Relaxed surfaces of Y2Co5B4 (Fmmm)

Miller indices refer to the conventional cell with roughly a = 5.0 Å, b = 9.2 Å, c = 10.7 Å. A slab's termination, or an adsorbate's site, needn't be the most stable one. Unless it was free, the lattice is the bulk crystal's, which may come from another functional.

A (133) slab with O added as an adsorbate (40 B, 50 Co, 1 O and 20 Y atoms, net moment 2.8 μB), relaxed in r2SCAN with the first 57 atoms held:
111
Lattice="8.8507 0 0 4.0487 13.1977 0 0 0 25.8296" pbc="T T F"
Co 6.174 12.433 6.627
Co 6.619 2.895 6.981
Co 4.182 9.41 6.966
Y 4.374 5.022 7.232
B 7.776 11.485 7.226
Y 10.792 11.62 7.214
B 7.282 4.8 7.303
B 9.936 5.015 7.294
B 4.703 11.291 7.26
Y 2.171 2.131 7.495
Y 8.587 8.673 7.51
Co 0.06 0.007 7.624
Co 4.312 0.111 7.63
B 8.111 1.822 7.663
B 5.037 2.02 7.728
Co 6.45 6.545 7.665
Co 10.794 6.66 7.668
B 5.712 8.421 7.696
B 11.464 8.594 7.751
Co 6.367 10.258 7.916
Co 8.749 3.669 7.953
Co 6.532 0.849 8.545
Co 4.132 7.463 8.573
Co 2.019 4.484 9.004
Co 8.5 11.068 8.995
B 5.647 6.274 9.347
B 12.105 12.866 9.319
Y 8.578 6.184 9.397
B 2.664 6.319 9.419
Y 6.194 12.792 9.417
B 9.108 12.916 9.393
Co 4.289 1.606 9.584
Co 8.705 1.583 9.605
Y 6.433 3.589 9.614
Co 6.321 8.197 9.607
Co 10.727 8.204 9.588
Y 4.04 10.183 9.616
B 3.544 3.43 9.695
B 10.01 10.026 9.695
B 9.361 3.475 9.817
B 6.97 10.094 9.798
Co 4.161 5.254 10.086
Co 10.617 11.855 10.078
Co 2.028 2.35 10.596
Co 8.48 8.948 10.599
Co 6.32 6.04 11.165
Co 3.917 12.631 11.153
B 3.54 1.215 11.393
B 9.99 7.812 11.392
Y 6.444 1.155 11.521
B 0.522 1.28 11.488
Y 4.054 7.76 11.527
B 6.97 7.889 11.505
Co 4.171 3.131 11.664
Co 8.591 3.119 11.672
Co 6.207 9.738 11.658
Co 10.627 9.726 11.666
B 7.836 4.971 11.826
Y 1.9 5.105 11.807
B 5.42 11.573 11.838
Y 8.355 11.701 11.808
B 4.813 5.043 11.935
B 11.258 11.64 11.942
Co 2.026 0.225 12.178
Co 8.478 6.82 12.167
Co 6.329 3.91 12.725
Co 3.922 10.5 12.729
Co 10.622 7.609 13.248
Co 4.173 1.005 13.251
B 7.841 2.764 13.529
B 5.426 9.353 13.534
B 4.798 2.832 13.62
B 11.233 9.436 13.632
Y 1.913 2.688 13.719
Co 8.5 4.663 13.719
Y 8.351 9.276 13.735
Co 6.085 11.262 13.721
Co 4.095 4.661 13.754
Co 10.495 11.253 13.757
Y 8.604 0.048 13.93
B 3.306 6.556 13.89
Y 6.228 6.688 13.898
B 9.718 13.137 13.937
B 9.146 6.594 14
B 6.721 13.196 14.014
Co 6.306 1.784 14.324
Co 3.891 8.399 14.279
Co 1.836 5.443 14.792
Co 8.23 12.02 14.782
Co 8.457 2.606 15.408
Co 5.981 9.11 15.435
B 3.361 4.348 15.596
B 9.099 4.46 15.643
Co 4.069 6.292 15.643
B 9.698 10.88 15.6
Co 8.295 6.321 15.656
B 6.61 10.976 15.658
Co 5.89 12.834 15.717
Co 10.457 12.77 15.705
Y 6.264 4.141 15.777
Y 3.713 10.784 16.001
Y 4.001 1.246 16.109
B 7.034 1.38 16.093
B 1.255 1.565 16.064
B 7.606 8.103 16.066
Y 10.422 7.966 16.196
B 4.264 8.216 16.258
Co 1.786 3.464 16.351
Co 8.126 9.99 16.362
Co 8.623 0.469 16.737
O 3.436 8.875 17.145

A (133) slab (40 B, 50 Co and 20 Y atoms, net moment 2.4 μB), relaxed in r2SCAN with the first 57 atoms held:
110
Lattice="8.8507 0 0 4.0487 13.1977 0 0 0 25.8296" pbc="T T F"
Co 6.174 12.433 6.627
Co 6.619 2.895 6.981
Co 4.182 9.41 6.966
Y 4.374 5.022 7.232
B 7.776 11.485 7.226
Y 10.792 11.62 7.214
B 7.282 4.8 7.303
B 9.936 5.015 7.294
B 4.703 11.291 7.26
Y 2.171 2.131 7.495
Y 8.587 8.673 7.51
Co 0.06 0.007 7.624
Co 4.312 0.111 7.63
B 8.111 1.822 7.663
B 5.037 2.02 7.728
Co 6.45 6.545 7.665
Co 10.794 6.66 7.668
B 5.712 8.421 7.696
B 11.464 8.594 7.751
Co 6.367 10.258 7.916
Co 8.749 3.669 7.953
Co 6.532 0.849 8.545
Co 4.132 7.463 8.573
Co 2.019 4.484 9.004
Co 8.5 11.068 8.995
B 5.647 6.274 9.347
B 12.105 12.866 9.319
Y 8.578 6.184 9.397
B 2.664 6.319 9.419
Y 6.194 12.792 9.417
B 9.108 12.916 9.393
Co 4.289 1.606 9.584
Co 8.705 1.583 9.605
Y 6.433 3.589 9.614
Co 6.321 8.197 9.607
Co 10.727 8.204 9.588
Y 4.04 10.183 9.616
B 3.544 3.43 9.695
B 10.01 10.026 9.695
B 9.361 3.475 9.817
B 6.97 10.094 9.798
Co 4.161 5.254 10.086
Co 10.617 11.855 10.078
Co 2.028 2.35 10.596
Co 8.48 8.948 10.599
Co 6.32 6.04 11.165
Co 3.917 12.631 11.153
B 3.54 1.215 11.393
B 9.99 7.812 11.392
Y 6.444 1.155 11.521
B 0.522 1.28 11.488
Y 4.054 7.76 11.527
B 6.97 7.889 11.505
Co 4.171 3.131 11.664
Co 8.591 3.119 11.672
Co 6.207 9.738 11.658
Co 10.627 9.726 11.666
B 7.827 4.968 11.825
Y 1.894 5.097 11.802
B 5.426 11.577 11.843
Y 8.355 11.702 11.808
B 4.809 5.045 11.937
B 11.258 11.641 11.936
Co 2.03 0.226 12.177
Co 8.478 6.818 12.165
Co 6.317 3.909 12.731
Co 3.92 10.507 12.734
Co 10.637 7.603 13.244
Co 4.181 1.003 13.251
B 7.828 2.762 13.532
B 5.437 9.382 13.512
B 4.788 2.832 13.636
B 11.253 9.427 13.634
Y 1.907 2.674 13.713
Co 4.07 4.653 13.741
Co 8.476 4.66 13.723
Y 8.364 9.269 13.719
Co 6.093 11.274 13.725
Co 10.51 11.252 13.746
Y 8.605 0.064 13.912
B 3.282 6.539 13.913
Y 6.218 6.674 13.932
B 9.74 13.14 13.937
B 9.15 6.583 13.983
B 6.742 13.189 14.012
Co 6.299 1.79 14.335
Co 3.927 8.374 14.328
Co 1.814 5.393 14.758
Co 8.267 12.008 14.786
Co 8.431 2.598 15.414
Co 6.049 9.189 15.376
B 3.335 4.264 15.578
B 9.087 4.436 15.634
B 9.761 10.836 15.601
Co 4.003 6.198 15.664
Co 8.346 6.313 15.665
B 6.689 11.036 15.667
Co 10.485 12.747 15.699
Co 5.886 12.85 15.707
Y 6.214 4.186 15.819
Y 3.776 10.727 15.835
B 4.866 7.84 16.037
B 7.509 8.054 16.028
Y 4.006 1.237 16.115
B 7.022 1.372 16.105
B 1.246 1.568 16.071
Y 10.423 7.831 16.098
Co 1.766 3.449 16.364
Co 8.179 9.96 16.351
Co 8.624 0.424 16.699
